Relaxed structures: Cmc21 BaZnF4(010) on F-43m SiC(100)

3 cells of BaZnF4(010) on 8 of SiC(100), with [100] along [001]; the film is strained by +3.3% and +0.6% in the plane and −1.6% along its normal. The learned potential PET-MAD placed the film on the substrate, for up to three pairs of terminations. DFT then relaxed up to 6 Å on each side of the interface, with the rest of the substrate held and the rest of the film rigid, and the same atoms of each slab alone.

The interface (18 Ba, 72 C, 72 F, 72 Si and 18 Zn atoms), relaxed in r2SCAN+rVV10:
252
Lattice="3.0762 3.0762 0 -12.3046 12.3046 0 0 0 53.76" pbc="T T F"
Si 1.528 1.548 6.506
Si -1.548 4.625 6.506
Si -4.624 7.701 6.506
Si -7.7 10.777 6.506
C 1.538 2.413 8.149
C -1.538 3.746 8.145
C -1.538 5.489 8.149
C -4.614 6.822 8.145
C -4.614 8.565 8.149
C -7.69 9.898 8.145
C -7.691 11.641 8.149
C -10.766 12.975 8.145
Si 0 0.004 9.086
Si -3.076 3.081 9.086
Si -0.002 3.078 9.086
Si -6.152 6.157 9.086
Si -3.078 6.155 9.086
Si -9.229 9.233 9.086
Si -6.154 9.231 9.086
Si -9.23 12.307 9.086
C -0.082 1.541 10.191
C -3.158 4.617 10.191
C 0.082 4.617 10.19
C -6.234 7.693 10.191
C -2.994 7.693 10.19
C -9.31 10.77 10.191
C -6.071 10.769 10.19
C -9.147 13.845 10.19
Si -1.538 1.54 11.323
Si 1.538 1.54 11.252
Si -4.615 4.616 11.323
Si -1.539 4.617 11.252
Si -7.691 7.692 11.323
Si -4.615 7.693 11.252
Si -10.767 10.768 11.323
Si -7.691 10.769 11.252
C -1.538 3.093 12.372
C 1.538 3.063 12.372
C -1.538 6.139 12.372
C -4.615 6.169 12.372
C -7.691 9.245 12.372
C -4.615 9.216 12.372
C -10.767 12.322 12.372
C -7.691 12.292 12.372
Si 0 0 13.458
Si -3.076 3.076 13.458
Si 0 3.076 13.458
Si -6.152 6.152 13.458
Si -3.076 6.152 13.458
Si -9.229 9.229 13.458
Si -6.152 9.229 13.458
Si -9.229 12.305 13.458
C 0 1.538 14.546
C -3.076 4.614 14.546
C 0 4.614 14.546
C -6.152 7.69 14.546
C -3.076 7.69 14.546
C -9.229 10.767 14.546
C -6.152 10.767 14.546
C -9.229 13.843 14.546
Si -1.538 1.538 15.633
Si 1.538 1.538 15.633
Si -4.614 4.614 15.633
Si -1.538 4.614 15.633
Si -7.69 7.69 15.633
Si -4.614 7.69 15.633
Si -10.767 10.767 15.633
Si -7.69 10.767 15.633
C -1.538 3.076 16.721
C 1.538 3.076 16.721
C -4.614 6.152 16.721
C -1.538 6.152 16.721
C -7.69 9.229 16.721
C -4.614 9.229 16.721
C -10.767 12.305 16.721
C -7.69 12.305 16.721
Si 0 0 17.808
Si -3.076 3.076 17.808
Si 0 3.076 17.808
Si -6.152 6.152 17.808
Si -3.076 6.152 17.808
Si -9.229 9.229 17.808
Si -6.152 9.229 17.808
Si -9.229 12.305 17.808
C 0 1.538 18.896
C -3.076 4.614 18.896
C 0 4.614 18.896
C -6.152 7.69 18.896
C -3.076 7.69 18.896
C -9.229 10.767 18.896
C -6.152 10.767 18.896
C -9.229 13.843 18.896
Si -1.538 1.538 19.983
Si 1.538 1.538 19.983
Si -4.614 4.614 19.983
Si -1.538 4.614 19.983
Si -7.69 7.69 19.983
Si -4.614 7.69 19.983
Si -10.767 10.767 19.983
Si -7.69 10.767 19.983
C -1.522 3.076 21.041
C -1.555 6.145 21.031
C 1.535 3.083 21.076
C -4.622 6.159 21.051
C -7.679 9.217 21.103
C -4.618 9.231 21.083
C -10.77 12.313 21.096
C -7.69 12.304 21.098
Si 0.001 6.129 22.049
Si -6.148 6.165 22.137
Si -3.086 6.15 22.097
Si 0.002 3.069 22.157
Si 3.063 3.087 22.203
Si -9.227 9.237 22.212
Si -6.141 9.232 22.212
Si -9.234 12.325 22.223
C -3.108 4.548 23.094
C -0.011 4.673 23.188
C -3.041 7.704 23.188
C -0.053 1.582 23.288
C -6.086 7.63 23.307
C -9.224 10.759 23.315
C -6.143 10.766 23.327
C -9.254 13.884 23.304
Si -1.59 4.651 24.114
Si -1.501 7.642 24.246
Si 1.479 1.594 24.432
Si 1.467 4.664 24.376
Si -4.479 7.63 24.36
Si -7.649 7.667 24.384
Si -10.776 10.816 24.442
Si -7.711 10.812 24.47
C -2.181 6.131 25.241
C -3.832 5.991 25.341
C 1.384 3.179 25.421
C -1.706 3.336 25.435
C -4.435 9.134 25.462
C -7.67 9.162 25.511
C -10.823 12.355 25.471
C -7.708 12.349 25.559
Si -6.052 9.148 26.099
Si -0.091 3.333 26.291
Si -9.31 12.569 26.271
Si -2.673 4.747 26.365
F -0.064 4.656 27.326
Ba -2.875 7.972 27.536
F -9.467 13.712 27.527
F -0.149 2.325 27.622
F -6.052 9.555 27.726
F -8.955 11.469 27.941
Ba -6.273 12.1 28.084
F -5.204 7.233 28.219
Zn -2.649 4.409 28.693
Ba 1.775 3.728 29.064
Zn -9.635 12.591 29.396
Zn -5.975 8.379 29.575
F -8.172 13.983 29.729
F -2.868 2.906 29.792
F -4.401 10.07 29.751
F -2.939 5.888 29.925
F -7.238 9.825 29.912
F 1.196 1.328 30.018
F -0.383 3.336 30.65
F -8.961 11.684 30.938
F -4.931 7.648 30.993
F 2.147 3.662 31.715
F -6.152 11.91 31.727
Zn 0.534 2.108 31.843
Zn -3.562 6.256 31.751
F -1.987 7.825 31.779
Zn -7.631 10.366 31.785
Ba 0.133 5.63 32.501
Ba -3.894 9.661 32.605
Ba -7.97 13.773 32.586
F -2.437 5.153 32.946
F -6.539 9.255 32.946
F -10.64 13.356 32.946
F -0.306 3.003 33.346
F -4.408 7.104 33.346
F -8.509 11.206 33.346
F -0.818 6.588 34.734
F -4.92 10.69 34.734
F -9.021 14.791 34.734
F 1.153 4.641 35.136
F -2.949 8.742 35.136
F -7.05 12.844 35.136
Ba 0.694 2.011 35.537
Ba -3.407 6.112 35.537
Ba -7.509 10.214 35.537
Zn 0.03 5.735 36.297
Zn -4.071 9.837 36.297
Zn -8.173 13.939 36.297
F -1.538 4.241 36.491
F -5.64 8.342 36.491
F -9.741 12.444 36.491
F 2.82 2.956 37.175
F -1.282 7.057 37.175
F -5.383 11.159 37.175
F 0.769 5.004 37.953
F -3.332 9.106 37.953
F -7.434 13.207 37.953
F 0.514 2.188 38.638
F -3.587 6.29 38.638
F -7.689 10.391 38.638
Zn 2.084 3.688 38.833
Zn -2.017 7.79 38.833
Zn -6.119 11.891 38.833
Ba -1.357 4.063 39.592
Ba -5.458 8.164 39.592
Ba -9.56 12.266 39.592
F -0.899 6.691 39.996
F -5.001 10.793 39.996
F -9.102 14.894 39.996
F 1.232 4.541 40.396
F -2.869 8.642 40.396
F -6.971 12.744 40.396
F -2.356 5.05 41.783
F -6.458 9.152 41.783
F -10.559 13.253 41.783
F -0.385 3.103 42.185
F -4.487 7.204 42.185
F -8.588 11.306 42.185
Ba 2.232 3.549 42.587
Ba -1.869 7.651 42.587
Ba -5.971 11.752 42.587
Zn -1.505 4.205 43.34
Zn -5.606 8.307 43.34
Zn -9.708 12.408 43.34
F 0.01 5.777 43.556
F -4.091 9.878 43.556
F -8.193 13.98 43.556
F 1.307 1.402 44.254
F -2.794 5.503 44.254
F -6.896 9.605 44.254
F -0.678 3.39 44.912
F -4.78 7.491 44.912
F -8.881 11.593 44.912
F 2.115 3.67 45.726
F -1.987 7.772 45.726
F -6.088 11.873 45.726
Zn 0.617 2.085 45.995
Zn -3.485 6.187 45.995
Zn -7.587 10.288 45.995
Ba 0.246 5.539 46.46
Ba -3.856 9.64 46.46
Ba -7.957 13.742 46.46
F -2.286 4.996 46.937
F -6.388 9.098 46.937
F -10.489 13.2 46.937
F -0.305 3.008 47.41
F -4.406 7.109 47.41
F -8.508 11.211 47.41

The strained slab of Cmc21 BaZnF4(010) alone (18 Ba, 72 F and 18 Zn atoms), relaxed in r2SCAN+rVV10:
108
Lattice="3.0762 3.0762 0 -12.3046 12.3046 0 0 0 33.6" pbc="T T F"
F -2.706 5.373 6.955
F -6.81 9.471 6.954
F -10.908 13.577 6.954
F -0.593 3.253 7.418
F -4.694 7.354 7.419
F -8.793 11.458 7.418
Ba 1.934 3.796 7.91
Ba -2.167 7.9 7.91
Ba -6.266 12.002 7.91
Zn -1.792 4.44 8.363
Zn -5.884 8.552 8.363
Zn -9.999 12.64 8.363
F -0.285 6.027 8.64
F -4.391 10.123 8.64
F -8.486 14.233 8.641
F 1.024 1.645 9.457
F -3.08 5.743 9.457
F -7.18 9.849 9.456
F -1.087 3.754 10.1
F -5.193 7.849 10.1
F -9.288 11.959 10.1
F 1.712 4.029 10.797
F -2.391 8.128 10.797
F -6.49 12.234 10.796
Zn 0.196 2.46 11.032
Zn -3.906 6.561 11.031
Zn -8.01 10.659 11.032
Ba -0.177 5.914 11.749
Ba -8.38 14.117 11.749
Ba -4.279 10.015 11.75
F 1.316 1.352 12.182
F -2.786 5.454 12.182
F -6.887 9.555 12.182
F -0.655 3.303 12.582
F -4.756 7.405 12.582
F -8.858 11.507 12.582
F -1.167 6.889 13.97
F -5.268 10.99 13.97
F -9.37 15.092 13.97
F 0.804 4.941 14.372
F -3.297 9.043 14.372
F -7.399 13.145 14.372
Ba 0.346 2.312 14.773
Ba -3.756 6.413 14.773
Ba -7.857 10.515 14.773
Zn -0.318 6.036 15.534
Zn -4.42 10.138 15.534
Zn -8.521 14.239 15.534
F -1.887 4.542 15.727
F -5.988 8.643 15.727
F -10.09 12.745 15.727
F 2.471 3.256 16.411
F -1.63 7.358 16.411
F -5.732 11.46 16.411
F 0.421 5.305 17.189
F -3.681 9.406 17.189
F -7.783 13.508 17.189
F 0.166 2.489 17.875
F -3.936 6.59 17.875
F -8.037 10.692 17.875
Zn 1.736 3.989 18.069
Zn -2.366 8.091 18.069
Zn -6.467 12.192 18.069
Ba -1.705 4.363 18.828
Ba -5.807 8.465 18.828
Ba -9.908 12.566 18.828
F 2.854 2.89 19.232
F -1.248 6.992 19.232
F -5.349 11.094 19.232
F 0.883 4.841 19.632
F -3.218 8.943 19.632
F -7.32 13.045 19.632
F -2.705 5.351 21.02
F -6.806 9.452 21.02
F -10.908 13.554 21.02
F -0.734 3.403 21.421
F -4.835 7.505 21.421
F -8.937 11.607 21.421
Ba 1.884 3.85 21.823
Ba -2.218 7.951 21.823
Ba -6.319 12.053 21.823
Zn -1.853 4.506 22.576
Zn -5.955 8.607 22.576
Zn -10.056 12.709 22.576
F -0.338 6.077 22.792
F -4.44 10.179 22.792
F -8.541 14.28 22.792
F 0.959 1.703 23.49
F -3.143 5.804 23.49
F -7.244 9.906 23.49
F -1.027 3.69 24.148
F -5.128 7.792 24.148
F -9.23 11.893 24.148
F 1.766 3.971 24.962
F -2.335 8.072 24.962
F -6.437 12.174 24.962
Zn 0.268 2.386 25.231
Zn -3.833 6.487 25.231
Zn -7.935 10.589 25.231
Ba -0.103 5.839 25.696
Ba -4.204 9.941 25.696
Ba -8.306 14.042 25.696
F -2.635 5.297 26.174
F -6.736 9.399 26.174
F -10.838 13.5 26.174
F -0.653 3.308 26.646
F -4.755 7.41 26.646
F -8.856 11.512 26.646

The interface (18 Ba, 72 C, 72 F, 72 Si and 18 Zn atoms), relaxed in r2SCAN+rVV10:
252
Lattice="3.0762 3.0762 0 -12.3046 12.3046 0 0 0 56" pbc="T T F"
C -1.54 3.111 7.549
C -4.616 6.187 7.549
C -7.692 9.264 7.549
C -10.768 12.34 7.549
Si -2.813 3.08 8.708
Si -0.267 3.081 8.706
Si -5.89 6.156 8.708
Si -3.343 6.157 8.706
Si -8.966 9.232 8.708
Si -6.419 9.233 8.706
Si -12.042 12.308 8.708
Si -9.495 12.309 8.706
C -0.004 1.541 9.757
C -3.08 4.617 9.757
C 0.003 4.617 9.757
C -6.156 7.693 9.757
C -3.073 7.693 9.757
C -9.232 10.769 9.757
C -6.149 10.769 9.757
C -9.226 13.845 9.757
Si 1.538 1.551 10.855
Si -1.538 4.627 10.855
Si 1.539 4.606 10.857
Si -4.614 7.704 10.855
Si -1.538 7.682 10.857
Si -7.69 10.78 10.855
Si -4.614 10.758 10.857
Si -7.69 13.834 10.857
C -1.54 3.078 11.93
C 1.538 3.078 11.935
C -4.616 6.154 11.93
C -1.538 6.154 11.935
C -7.692 9.23 11.93
C -4.614 9.23 11.935
C -10.768 12.306 11.93
C -7.691 12.306 11.935
Si 0 0 13.027
Si -3.076 3.077 13.027
Si -0.002 3.076 13.026
Si -6.152 6.153 13.027
Si -3.078 6.153 13.026
Si -9.228 9.229 13.027
Si -6.154 9.229 13.026
Si -9.23 12.305 13.026
C 0 1.538 14.105
C -3.076 4.614 14.105
C 0 4.614 14.105
C -6.152 7.69 14.105
C -3.076 7.69 14.105
C -9.229 10.767 14.105
C -6.152 10.767 14.105
C -9.229 13.843 14.105
Si -1.538 1.538 15.193
Si 1.538 1.538 15.193
Si -4.614 4.614 15.193
Si -1.538 4.614 15.193
Si -7.69 7.69 15.193
Si -4.614 7.69 15.193
Si -10.767 10.767 15.193
Si -7.69 10.767 15.193
C -1.538 3.076 16.28
C 1.538 3.076 16.28
C -4.614 6.152 16.28
C -1.538 6.152 16.28
C -7.69 9.229 16.28
C -4.614 9.229 16.28
C -10.767 12.305 16.28
C -7.69 12.305 16.28
Si 0 0 17.368
Si -3.076 3.076 17.368
Si 0 3.076 17.368
Si -6.152 6.152 17.368
Si -3.076 6.152 17.368
Si -9.229 9.229 17.368
Si -6.152 9.229 17.368
Si -9.229 12.305 17.368
C 0 1.538 18.455
C -3.076 4.614 18.455
C 0 4.614 18.455
C -6.152 7.69 18.455
C -3.076 7.69 18.455
C -9.229 10.767 18.455
C -6.152 10.767 18.455
C -9.229 13.843 18.455
Si -1.538 1.538 19.543
Si 1.538 1.538 19.543
Si -4.614 4.614 19.543
Si -1.538 4.614 19.543
Si -7.69 7.69 19.543
Si -4.614 7.69 19.543
Si -10.767 10.767 19.543
Si -7.69 10.767 19.543
C -1.538 3.076 20.631
C 1.538 3.076 20.631
C -4.614 6.152 20.631
C -1.538 6.152 20.631
C -7.69 9.229 20.631
C -4.614 9.229 20.631
C -10.767 12.305 20.631
C -7.69 12.305 20.631
Si -0.002 0.007 21.719
Si -3.068 3.096 21.713
Si 0 3.087 21.722
Si -3.076 6.165 21.707
Si -6.158 9.211 21.723
Si -3.083 9.226 21.714
Si -9.222 12.289 21.724
Si -6.153 12.291 21.729
C -0.004 1.55 22.818
C -3.046 4.634 22.784
C 0.01 4.637 22.813
C -6.183 7.675 22.8
C -3.078 7.691 22.793
C -9.225 10.75 22.832
C -6.159 10.747 22.819
C -9.225 13.841 22.804
Si -1.545 1.57 23.912
Si -4.589 4.655 23.852
Si -1.524 4.7 23.899
Si -4.644 7.662 23.875
Si -7.673 10.716 23.928
Si -4.635 10.707 23.928
Si -10.756 13.84 23.882
Si -7.7 13.834 23.903
C -4.617 6.134 24.922
C 1.542 3.068 24.973
C -1.534 3.161 24.999
C -1.521 6.233 24.987
C -4.655 9.177 24.992
C -10.766 12.318 24.999
C -7.699 12.285 24.991
C -7.686 9.151 25.054
Si -0.009 0.252 26.041
Si 0.01 2.875 26.021
Si -3.087 3.482 25.971
Si -9.245 9.49 26.029
Si -3.151 6.475 26.058
Si -6.115 8.736 26.075
Si -3.087 9.039 26.082
Si -9.227 12.031 26.058
C -0.321 1.577 27.095
C -2.999 4.898 27.119
C -5.871 7.385 27.134
C -9.26 10.749 27.191
F -1.662 4.924 27.719
F -5.731 10.329 28.672
F -9.773 14.304 28.758
F -3.614 8.209 29.198
F 0.405 4.147 29.339
F -7.636 12.236 29.466
Ba -4.375 5.885 29.663
Ba -8.223 9.759 29.677
Ba -0.03 1.507 29.765
Zn -4.816 9.414 30.105
Zn -8.878 13.461 30.226
Zn -0.774 5.208 30.312
F -2.393 3.871 30.433
F -6.319 7.832 30.474
F -10.492 11.983 30.576
F -2.009 6.578 30.948
F 2.096 2.471 31.243
F -5.998 10.586 31.271
F -3.988 8.572 31.821
F -0.028 4.589 32.004
F -8.2 12.772 31.981
F -0.277 1.767 32.644
F -4.288 5.787 32.577
F -8.421 9.923 32.609
Zn 1.323 3.243 32.836
Zn -2.755 7.332 32.789
Zn -6.879 11.46 32.802
Ba -6.244 7.745 33.518
Ba -10.317 11.815 33.538
Ba -2.11 3.598 33.6
F -1.661 6.241 33.967
F -5.762 10.342 33.967
F -9.864 14.444 33.967
F 0.47 4.09 34.368
F -3.631 8.192 34.368
F -7.733 12.293 34.368
F -3.118 4.599 35.755
F -7.219 8.701 35.755
F -11.321 12.802 35.755
F -1.147 2.652 36.157
F -5.248 6.754 36.157
F -9.35 10.855 36.157
Ba 1.471 3.098 36.559
Ba -2.631 7.2 36.559
Ba -6.733 11.301 36.559
Zn -2.269 3.747 37.319
Zn -6.371 7.848 37.319
Zn -10.473 11.95 37.319
F -0.762 5.328 37.512
F -4.864 9.43 37.512
F -8.965 13.531 37.512
F 0.52 0.967 38.196
F -3.581 5.069 38.196
F -7.683 9.17 38.196
F -1.531 3.015 38.975
F -5.632 7.117 38.975
F -9.734 11.218 38.975
F 1.291 3.276 39.66
F -2.811 7.377 39.66
F -6.912 11.479 39.66
Zn -0.216 1.7 39.854
Zn -4.317 5.801 39.854
Zn -8.419 9.903 39.854
Ba -0.58 5.15 40.613
Ba -4.682 9.252 40.613
Ba -8.783 13.353 40.613
F -3.199 4.702 41.017
F -7.3 8.804 41.017
F -11.402 12.906 41.017
F -1.068 2.552 41.418
F -5.169 6.654 41.418
F -9.271 10.755 41.418
F -1.58 6.137 42.805
F -5.681 10.239 42.805
F -9.783 14.34 42.805
F 0.391 4.19 43.207
F -3.71 8.292 43.207
F -7.812 12.393 43.207
Ba -0.067 1.56 43.608
Ba -4.169 5.662 43.608
Ba -8.271 9.763 43.608
Zn -0.728 5.293 44.361
Zn -4.83 9.394 44.361
Zn -8.931 13.496 44.361
F -2.289 3.788 44.578
F -6.391 7.889 44.578
F -10.493 11.991 44.578
F 2.083 2.489 45.276
F -2.018 6.591 45.276
F -6.12 10.692 45.276
F 0.098 4.477 45.933
F -4.003 8.579 45.933
F -8.105 12.68 45.933
F -0.185 1.681 46.747
F -4.287 5.783 46.747
F -8.388 9.884 46.747
Zn 1.393 3.173 47.016
Zn -2.709 7.274 47.016
Zn -6.81 11.376 47.016
Ba -2.054 3.55 47.481
Ba -6.155 7.651 47.481
Ba -10.257 11.753 47.481
F -1.51 6.084 47.959
F -5.611 10.185 47.959
F -9.713 14.287 47.959
F 0.472 4.095 48.431
F -3.63 8.197 48.431
F -7.731 12.298 48.431

The slab of F-43m SiC(100) alone (72 C and 72 Si atoms), relaxed in r2SCAN+rVV10:
144
Lattice="3.0762 3.0762 0 -12.3046 12.3046 0 0 0 33.6" pbc="T T F"
C -1.54 3.111 6.981
C -4.616 6.187 6.981
C -7.692 9.264 6.981
C -10.768 12.34 6.981
Si -2.813 3.08 8.14
Si -0.267 3.081 8.139
Si -5.89 6.156 8.14
Si -3.343 6.157 8.139
Si -8.966 9.232 8.14
Si -6.419 9.233 8.139
Si -12.042 12.308 8.14
Si -9.495 12.309 8.139
C -0.004 1.541 9.189
C -3.08 4.617 9.189
C 0.003 4.617 9.189
C -6.156 7.693 9.189
C -3.073 7.693 9.189
C -9.232 10.769 9.189
C -6.149 10.769 9.189
C -9.226 13.845 9.189
Si 1.538 1.551 10.288
Si -1.538 4.627 10.288
Si 1.539 4.606 10.29
Si -4.614 7.704 10.288
Si -1.538 7.682 10.29
Si -7.69 10.78 10.288
Si -4.614 10.758 10.29
Si -7.69 13.834 10.29
C -1.54 3.078 11.362
C 1.538 3.078 11.367
C -4.616 6.154 11.362
C -1.538 6.154 11.367
C -7.692 9.23 11.362
C -4.614 9.23 11.367
C -10.768 12.306 11.362
C -7.691 12.306 11.367
Si 0 0 12.459
Si -3.076 3.077 12.459
Si -0.002 3.076 12.458
Si -6.152 6.153 12.459
Si -3.078 6.153 12.458
Si -9.228 9.229 12.459
Si -6.154 9.229 12.458
Si -9.23 12.305 12.458
C 0 1.538 13.538
C -3.076 4.614 13.538
C 0 4.614 13.538
C -6.152 7.69 13.538
C -3.076 7.69 13.538
C -9.229 10.767 13.538
C -6.152 10.767 13.538
C -9.229 13.843 13.538
Si -1.538 1.538 14.625
Si 1.538 1.538 14.625
Si -4.614 4.614 14.625
Si -1.538 4.614 14.625
Si -7.69 7.69 14.625
Si -4.614 7.69 14.625
Si -10.767 10.767 14.625
Si -7.69 10.767 14.625
C -1.538 3.076 15.713
C 1.538 3.076 15.713
C -4.614 6.152 15.713
C -1.538 6.152 15.713
C -7.69 9.229 15.713
C -4.614 9.229 15.713
C -10.767 12.305 15.713
C -7.69 12.305 15.713
Si 0 0 16.801
Si -3.076 3.076 16.801
Si 0 3.076 16.801
Si -6.152 6.152 16.801
Si -3.076 6.152 16.801
Si -9.229 9.229 16.801
Si -6.152 9.229 16.801
Si -9.229 12.305 16.801
C 0 1.538 17.888
C -3.076 4.614 17.888
C 0 4.614 17.888
C -6.152 7.69 17.888
C -3.076 7.69 17.888
C -9.229 10.767 17.888
C -6.152 10.767 17.888
C -9.229 13.843 17.888
Si -1.538 1.538 18.976
Si 1.538 1.538 18.976
Si -4.614 4.614 18.976
Si -1.538 4.614 18.976
Si -7.69 7.69 18.976
Si -4.614 7.69 18.976
Si -10.767 10.767 18.976
Si -7.69 10.767 18.976
C -1.538 3.076 20.063
C 1.538 3.076 20.063
C -4.614 6.152 20.063
C -1.538 6.152 20.063
C -7.69 9.229 20.063
C -4.614 9.229 20.063
C -10.767 12.305 20.063
C -7.69 12.305 20.063
Si -3.071 6.161 21.143
Si -3.082 9.222 21.148
Si 0.001 0.004 21.156
Si -3.069 3.09 21.153
Si -0.001 3.082 21.156
Si -6.155 9.216 21.155
Si -9.228 12.296 21.16
Si -6.154 12.298 21.158
C -0.003 1.544 22.246
C -3.054 4.636 22.227
C 0.007 4.627 22.241
C -6.176 7.674 22.236
C -3.072 7.688 22.23
C -6.154 10.754 22.241
C -9.224 13.843 22.245
C -9.237 10.755 22.256
Si 1.543 1.548 23.323
Si -1.545 1.553 23.342
Si -4.589 4.655 23.307
Si -1.522 4.666 23.338
Si -4.631 7.649 23.302
Si -7.683 10.739 23.327
Si -4.631 10.726 23.358
Si -7.703 13.834 23.359
C -1.527 3.122 24.404
C 1.534 3.069 24.431
C -4.609 6.15 24.401
C -1.487 6.219 24.409
C -7.697 9.216 24.444
C -4.647 9.156 24.396
C -10.77 12.336 24.427
C -7.699 12.253 24.425
Si -0.004 0.275 25.482
Si -0.017 2.871 25.493
Si -3.041 3.365 25.495
Si -3.065 6.301 25.515
Si -6.151 8.909 25.491
Si -3.085 9.11 25.509
Si -9.244 9.446 25.494
Si -9.237 12.053 25.499
C -2.555 4.813 26.415
C -6.616 7.501 26.449
C -0.342 1.566 26.584
C -9.685 10.749 26.562
